Relaxed surfaces of Au3GaAl2Zn4Li10As10 (C222)

Miller indices refer to the conventional cell with roughly a = 6.0 Å, b = 29.7 Å, c = 6.0 Å. A slab's termination, or an adsorbate's site, needn't be the most stable one. Unless it was free, the lattice is the bulk crystal's, which may come from another functional.

A (101) slab (10 Al, 50 As, 15 Au, 5 Ga, 50 Li and 20 Zn atoms), relaxed in r2SCAN:
150
Lattice="8.446 0 0 0 29.628 0 0 0 22.9357" pbc="T T F"
As 8.396 22.043 6.735
As 0.02 4.299 6.886
As 4.239 28.024 6.909
Li 6.514 5.913 7.029
Li 2.081 11.733 7
Li 6.361 12.204 7.016
Li 6.375 17.698 6.992
Li 2.083 18.13 7.038
Li 6.471 23.922 6.97
Li 2.299 0.064 7.137
Li 6.188 0.064 7.111
Li 1.842 6.175 7.09
As 8.339 10.341 7.168
As 4.326 10.457 7.157
As 0.118 16.31 7.158
As 4.14 16.35 7.178
Li 1.938 23.594 7.223
As 4.229 4.448 7.259
As 4.319 22.297 7.278
As 0.01 28.145 7.256
Zn 6.419 3.317 7.746
Zn 2.062 3.352 7.745
Al 6.293 9.26 7.724
Ga 2.136 15.177 7.734
Au 2.045 20.962 7.703
Zn 2.188 27.012 7.715
Au 2.133 9.208 7.751
Au 6.343 15.152 7.759
Zn 6.279 27.037 7.75
Al 6.434 21.243 7.854
Au 8.074 23.187 9.075
Au 0.068 5.599 9.197
As 6.276 7.315 9.214
As 2.12 13.213 9.195
As 6.376 19.169 9.168
Au 4.26 29.406 9.202
Li 4.248 2.71 9.326
Al 4.242 5.822 9.293
Zn 8.439 11.71 9.283
Zn 4.247 11.752 9.315
Zn 0.025 17.646 9.292
Zn 4.257 17.658 9.315
Al 4.204 23.682 9.304
As 2.184 25.132 9.321
Li 0.007 26.388 9.347
Ga 0.027 29.543 9.297
As 2.055 1.429 9.359
As 6.438 1.412 9.354
Li 0.017 2.985 9.401
Li 0.031 8.66 9.384
Li 4.208 8.899 9.41
Li 0.003 14.723 9.403
Li 4.249 14.73 9.407
Li 4.216 20.603 9.372
As 6.231 25.133 9.386
Li 4.204 26.736 9.366
As 2.205 7.27 9.464
As 6.35 13.189 9.48
As 2.14 19.118 9.512
Li 0.069 20.581 9.46
As 4.293 4.356 11.34
As 0.173 10.338 11.427
As 4.136 22.211 11.404
As 0.025 28.069 11.361
Zn 2.134 2.89 11.468
Zn 6.357 2.881 11.468
Li 2.134 5.709 11.468
Li 6.357 6.001 11.468
Al 2.134 8.805 11.468
Au 6.357 8.898 11.468
As 4.095 10.338 11.509
Li 6.357 11.576 11.468
Li 2.134 12.03 11.468
Ga 6.357 14.737 11.468
Au 2.134 14.83 11.468
As 4.386 16.289 11.473
As 8.328 16.289 11.463
Li 2.134 17.499 11.468
Li 6.357 17.998 11.468
Al 2.134 20.687 11.468
Au 6.357 20.742 11.468
As 0.132 22.211 11.532
Li 6.357 23.563 11.468
Li 2.134 23.787 11.468
Zn 2.134 26.623 11.468
Zn 6.357 26.625 11.468
Li 2.134 29.571 11.468
Li 6.357 29.564 11.468
As 8.421 4.356 11.596
As 4.243 28.069 11.575
As 2.128 19.118 13.424
Li 4.25 2.985 13.535
As 2.063 7.27 13.471
Li 0.06 8.899 13.526
As 6.364 13.189 13.456
Li 0.018 14.73 13.529
Li 4.265 14.723 13.533
Li 4.199 20.581 13.476
As 6.483 25.133 13.549
As 2.213 1.429 13.577
As 6.276 1.412 13.581
Li 0.02 2.71 13.61
Al 0.025 5.822 13.642
Li 4.237 8.66 13.552
Zn 0.021 11.752 13.621
Zn 4.242 17.646 13.644
Zn 0.011 17.658 13.62
Li 0.052 20.603 13.564
Al 0.064 23.682 13.632
As 2.084 25.132 13.615
Li 4.261 26.388 13.589
Li 0.064 26.736 13.569
Ga 4.241 29.543 13.638
Au 4.2 5.599 13.738
As 6.438 7.315 13.722
Zn 4.274 11.71 13.653
As 2.148 13.213 13.74
Au 0.008 29.406 13.734
As 6.338 19.169 13.768
Au 4.64 23.187 13.86
Al 6.28 21.243 15.081
Zn 6.295 3.317 15.19
Zn 2.206 3.352 15.191
Au 2.135 9.208 15.184
Al 6.421 9.26 15.212
Ga 2.132 15.177 15.202
Au 6.371 15.152 15.177
Au 2.223 20.962 15.233
Zn 2.08 27.012 15.22
Zn 6.435 27.037 15.185
As 0.038 4.448 15.676
As 8.395 22.297 15.658
Li 2.329 23.594 15.713
As 4.257 28.145 15.68
Li 1.968 0.064 15.799
Li 6.526 0.064 15.825
Li 2.426 6.175 15.845
As 4.375 10.341 15.768
As 8.388 10.457 15.778
As 4.15 16.31 15.778
As 0.128 16.35 15.758
Li 6.2 5.913 15.907
Li 2.187 11.733 15.936
Li 6.353 12.204 15.92
Li 6.339 17.698 15.943
Li 2.185 18.13 15.897
Li 6.243 23.922 15.965
As 0.028 28.024 16.027
As 4.248 4.299 16.05
As 4.318 22.043 16.201

A (111) slab (6 Al, 30 As, 9 Au, 3 Ga, 30 Li and 12 Zn atoms), relaxed in r2SCAN with the first 30 atoms held:
90
Lattice="8.446 0 0 -2.104 14.9637 0 0 0 26.3591" pbc="T T F"
Li 6.312 4.864 11.291
Li 2.089 5.096 11.324
As 4.297 6.453 11.42
As -0.119 6.425 11.61
Au 2.089 7.942 11.73
Al 6.312 7.909 11.725
Li 2.089 10.633 12.113
Li 6.312 11.043 12.172
As 0.095 12.272 12.349
As 4.083 12.273 12.344
Ga 2.089 13.772 12.56
Au 6.312 13.772 12.56
Li -0.03 1.537 12.949
Li 4.193 1.947 13.008
As 1.947 3.182 13.148
As 6.439 3.172 13.218
Au 4.193 4.638 13.391
Al -0.03 4.671 13.396
Li 4.193 7.484 13.797
Li -0.03 7.716 13.83
As 6.27 9.124 13.895
As 2.116 9.086 14.162
Zn -0.03 10.544 14.233
Zn 4.193 10.55 14.234
As 4.184 0.027 14.748
Li -0.03 13.474 14.651
Li 4.193 13.474 14.651
As 6.307 14.957 14.981
Zn 2.074 1.44 15.068
Zn 6.297 1.434 15.068
Li 2.024 5.262 6.896
As 0.058 7.213 6.92
Li 6.569 5.543 7.26
As 4.146 6.866 7.368
Li 6.357 11.052 7.714
Li 2.066 11.494 7.71
Au 6.364 8.131 7.951
Al 2.049 7.849 8.079
As -0.128 12.846 8.09
As 4.307 12.809 8.097
Li 4.213 2.068 8.547
Au 2.097 13.896 8.831
Ga 6.305 13.923 8.78
Li -0.014 2.781 8.867
As 6.16 3.697 8.936
As 2.265 3.773 9.032
Au 0.449 5.685 9.016
Al 4.255 5.189 9.205
Li 4.24 8.302 9.641
Li -0.07 8.25 9.693
As 2.075 9.742 9.658
As 6.32 9.732 10.015
Zn -0.027 11.205 9.993
Zn 4.195 11.191 10.011
As -0.032 0.681 10.521
Li -0.023 14.098 10.508
Li 4.201 14.095 10.511
As 4.191 0.626 10.814
Zn 2.111 2.083 10.832
Zn 6.273 2.087 10.803
Li 2.081 4.36 15.373
Li 6.287 4.619 15.387
As 0.047 5.945 15.61
As 4.121 5.865 15.926
Al 2.077 7.366 15.998
Au 6.382 7.609 16.097
Li 6.291 10.196 16.253
Li 2.072 10.434 16.384
As -0.122 11.708 16.536
As 4.264 11.723 16.538
Ga 6.3 13.19 16.815
Au 2.062 13.242 16.94
Au -0.058 3.854 17.03
Li 4.176 0.897 17.139
Li -0.059 1.182 17.238
Al 4.135 3.822 17.194
As 2.124 2.561 17.435
As 6.201 2.619 17.421
Zn -0.116 9.6 17.873
Zn 4.253 9.63 17.87
Li -0.3 6.743 18.121
As 2.053 8.445 18.199
Li 4.315 6.976 18.278
As 6.295 8.523 18.579
Zn 2.118 0.502 18.817
Zn 6.227 0.547 18.821
Li 0.134 12.722 18.948
Li 4.027 12.748 18.942
As 6.287 14.269 19.059
As 2.078 14.348 19.381

A (151) slab (6 Al, 30 As, 9 Au, 3 Ga, 30 Li and 12 Zn atoms), relaxed in r2SCAN with the first 30 atoms held:
90
Lattice="8.446 0 0 -2.0741 18.191 0 0 0 22.9597" pbc="T T F"
Li 2.089 5.806 10.549
Li 2.104 13.083 10.55
Li 4.193 2.235 10.597
Li 0 16.8 10.606
Li -0.03 2.426 10.733
Li -0.015 9.613 10.67
Li 4.208 9.613 10.67
Li 4.223 16.991 10.742
Li 6.312 6.143 10.789
Li 6.327 13.42 10.79
As 6.27 3.646 11.437
As 0.095 7.153 11.512
As 4.083 7.155 11.508
As 6.318 10.915 11.453
As 0.127 14.412 11.54
As 4.081 14.453 11.483
As -2.015 18.151 11.451
As 2.099 10.778 11.645
As 2.015 18.04 11.608
As 2.116 3.49 11.657
Al 2.074 1.114 12.391
Au 6.297 1.141 12.411
Zn -0.03 4.752 12.391
Zn 4.193 4.757 12.395
Ga 2.089 8.388 12.389
Au 6.312 8.388 12.389
Zn -0.015 12.018 12.384
Zn 4.208 12.023 12.387
Au 6.327 15.634 12.368
Al 2.104 15.661 12.387
Li 6.33 15.564 7.124
Li 6.206 1.01 7.151
Li 4.106 4.863 7.237
Li 6.328 8.278 7.162
Li 0.074 4.782 7.288
Li 2.094 8.604 7.264
Li 0.083 12.044 7.31
Li 4.124 12.044 7.314
Li 2.123 15.853 7.312
Li 2.184 1.231 7.429
As 4.32 2.455 8
As 2.08 6.183 7.974
As 2.102 13.418 7.988
As -0.137 16.89 8.037
As -0.148 2.278 8.114
As -0.134 9.596 8.077
As 4.334 9.59 8.076
As 4.368 16.845 8.136
As 6.335 5.93 8.186
As 6.33 13.211 8.173
Au 2.079 3.645 8.657
Au 2.099 10.866 8.721
Au 2.118 18.124 8.695
Al 6.286 3.553 8.9
Zn 0.006 7.219 8.887
Zn 4.172 7.209 8.886
Ga 6.324 10.813 8.879
Zn 0.013 14.478 8.866
Zn 4.2 14.461 8.877
Al 6.33 18.089 8.889
Li 6.297 3.409 13.909
Li 6.312 10.665 13.916
Li -0.096 7.148 14.022
Li 4.256 7.139 14.018
Li 4.304 14.404 13.992
Li 6.207 17.916 13.96
Li 2.067 3.598 14.137
Li 2.077 10.852 14.136
Li -0.114 14.487 14.095
Li 2.132 18.103 14.097
As 2.036 1.176 14.982
As 2.072 8.44 15.04
As 2.119 15.681 14.997
As -0.125 4.679 15.098
As 4.27 4.677 15.115
As 4.287 11.913 15.111
As -0.131 11.978 15.121
Au 2.074 5.947 15.313
Au 2.102 13.194 15.293
Au -0.123 16.883 15.339
As 6.305 0.977 15.419
As 6.306 8.277 15.397
Zn -0.085 2.267 15.459
Zn 4.211 2.261 15.453
Zn 4.217 9.517 15.487
Zn -0.06 9.559 15.498
Ga 6.302 5.863 15.642
As 6.225 15.527 15.598
Al 6.267 13.108 15.683
Al 4.156 16.761 15.689

A (131) slab (6 Al, 30 As, 9 Au, 3 Ga, 30 Li and 12 Zn atoms), relaxed in r2SCAN with the first 36 atoms held:
90
Lattice="8.446 0 0 2.1339 16.1115 0 0 0 26.3038" pbc="T T F"
Li 2.074 1.197 10.993
As 2.116 6.189 10.978
Li 6.297 1.413 11.085
Zn 4.193 7.585 11.428
Zn 8.416 7.579 11.426
As 8.505 2.697 11.53
As 4.089 2.622 11.707
Li 6.312 13.665 11.731
Li 2.089 14.046 11.894
Al 2.074 4.025 12.202
Au 6.297 4.056 12.216
As 4.335 15.174 12.415
As 8.289 15.202 12.35
Li 4.193 10.3 12.589
Li 8.416 10.3 12.589
Au 8.401 0.433 12.963
Al 4.178 0.464 12.976
As 2.08 11.739 13.077
Li 6.297 6.555 13.284
As 6.307 11.647 13.293
Li 2.074 6.936 13.447
Zn 4.193 13.016 13.75
Zn 8.416 13.021 13.753
As 4.303 8.076 13.937
As 8.291 8.078 13.933
Li 8.401 3.077 14.093
Li 4.178 3.293 14.186
Au 2.074 9.47 14.531
Ga 6.297 9.47 14.531
As 2.032 4.635 14.613
As 6.324 4.529 14.861
Li 8.416 15.648 14.876
Li 4.193 15.864 14.968
Zn 4.178 5.919 15.309
Zn 8.401 5.924 15.311
As 4.267 1.037 15.413
Li 6.282 2.651 6.868
Li 2.344 2.852 7.274
As 4.272 4.583 7.381
As 8.353 4.121 7.72
Li 2.133 15.313 7.857
Li 6.348 15.771 8.171
As 1.972 0.669 8.466
As 6.479 0.682 8.578
Au 2.113 5.19 8.563
Al 6.264 4.896 8.653
Li 4.301 11.928 8.806
Li 8.331 11.919 8.796
Au 4.666 2.525 8.944
Al 8.477 2.015 9.06
As 6.319 13.397 9.148
Li 2.118 8.17 9.199
Li 6.299 8.613 9.418
As 2.093 13.237 9.394
Zn 4.242 14.637 9.801
Zn 8.404 14.606 9.833
As 4.072 9.675 10.071
As 8.557 9.655 10.058
Li 4.138 4.823 10.284
Li 8.461 4.921 10.275
Au 6.321 11.088 10.453
Ga 2.087 11.05 10.59
As 6.294 6.315 10.696
Li 2.072 12.02 15.539
As 8.325 0.921 15.735
Li 6.28 12.259 15.71
Al 6.279 2.351 16.186
Au 2.156 2.467 16.299
Li 4.142 8.594 16.394
Li 8.431 8.586 16.392
As 4.074 13.549 16.447
As 8.485 13.484 16.438
Au 6.285 14.814 16.384
Al 2.023 14.801 16.624
Li 2.054 4.907 17.15
As 6.279 10.079 17.099
Li 6.28 5.082 17.338
Zn 8.425 11.221 17.287
Zn 4.147 11.267 17.3
As 2.07 9.98 17.428
As 4.101 6.393 17.903
As 8.463 6.412 17.919
Au 6.277 7.681 17.859
Li 3.912 1.22 18.059
Ga 2.067 7.65 18.122
Li 8.535 1.403 18.294
As 6.258 2.817 18.613
Zn 4.107 4.035 18.707
Zn 8.45 4.058 18.699
As 2.062 2.814 18.947

A (150) slab (6 Al, 30 As, 9 Au, 3 Ga, 30 Li and 12 Zn atoms), relaxed in r2SCAN with the first 30 atoms held:
90
Lattice="5.9828 0 0 0 21.014 0 0 0 25.0206" pbc="T T F"
Li 0 2.285 11.313
As 1.577 8.407 11.376
As 1.425 12.54 11.396
Li 0 19.028 11.381
Au 2.991 18.977 11.433
As 1.425 0.145 11.522
Zn 2.991 2.146 11.453
As 1.577 4.278 11.543
Li 0 6.342 11.459
Ga 2.991 6.342 11.459
Zn 2.991 10.539 11.466
Li 0 14.671 11.537
Au 2.991 14.722 11.486
As 1.36 16.849 11.459
Li 0 10.4 11.606
Li 2.991 12.806 13.413
As 4.558 2.089 13.454
As 4.406 6.272 13.524
Li 2.991 16.95 13.472
Al 0 0.053 13.558
Zn 0 4.256 13.558
Au 0 8.457 13.561
Li 2.991 8.457 13.561
As 4.406 10.642 13.597
Zn 0 12.657 13.563
Al 0 16.86 13.563
As 4.623 18.964 13.561
Li 2.991 20.977 13.649
Li 2.991 4.107 13.708
As 4.558 14.824 13.667
As 1.651 4.157 6.998
Li 5.851 10.45 7.02
Li 5.911 14.752 6.951
Li 5.866 18.964 6.97
Li 5.828 6.224 7.131
As 1.359 8.274 7.122
As 1.309 12.63 7.148
Li 5.862 2.3 7.198
As 1.436 0.067 7.288
As 1.41 16.965 7.26
Au 2.536 10.5 7.7
Au 2.589 14.744 7.728
Ga 2.6 2.101 7.757
Zn 2.529 6.309 7.799
Zn 2.58 18.962 7.835
Au 0.185 4.369 9.207
Zn 0.084 8.495 9.238
Li 3.02 8.523 9.218
Li 2.986 12.655 9.249
Zn 5.972 0.006 9.34
As 4.436 2.056 9.347
Al 0.064 12.612 9.259
As 4.645 14.733 9.32
Al 0.039 16.806 9.289
As 4.574 18.897 9.253
Li 3.086 4.238 9.382
As 4.459 6.389 9.4
As 4.572 10.571 9.424
Li 3.012 16.743 9.48
Li 3.003 20.945 9.539
Li 0.112 2.301 15.5
Li 0.044 6.497 15.468
Li 0.021 10.61 15.628
As 1.617 12.653 15.637
As 1.471 16.779 15.625
As 1.301 0.158 15.697
As 1.473 4.361 15.725
Zn 3.029 6.417 15.668
Ga 3.063 10.608 15.734
Li 0.176 18.948 15.708
As 1.613 8.503 15.779
Li 0.022 14.673 15.806
Zn 3.13 14.714 15.79
Au 3.394 1.882 15.884
Au 3.374 18.557 15.853
Al 5.203 0.255 17.077
Zn 5.632 8.489 17.244
Zn 5.488 16.914 17.231
Al 5.653 4.333 17.313
Au 5.621 12.671 17.357
As 4.477 6.352 17.761
As 4.393 10.483 17.83
Li 2.231 20.083 17.808
Li 2.864 4.208 17.877
As 4.415 14.881 17.944
Li 2.832 16.832 17.914
Li 2.914 8.429 18.046
Li 2.933 12.743 17.979
As 4.623 19.133 18.1
As 4.585 2.337 18.191
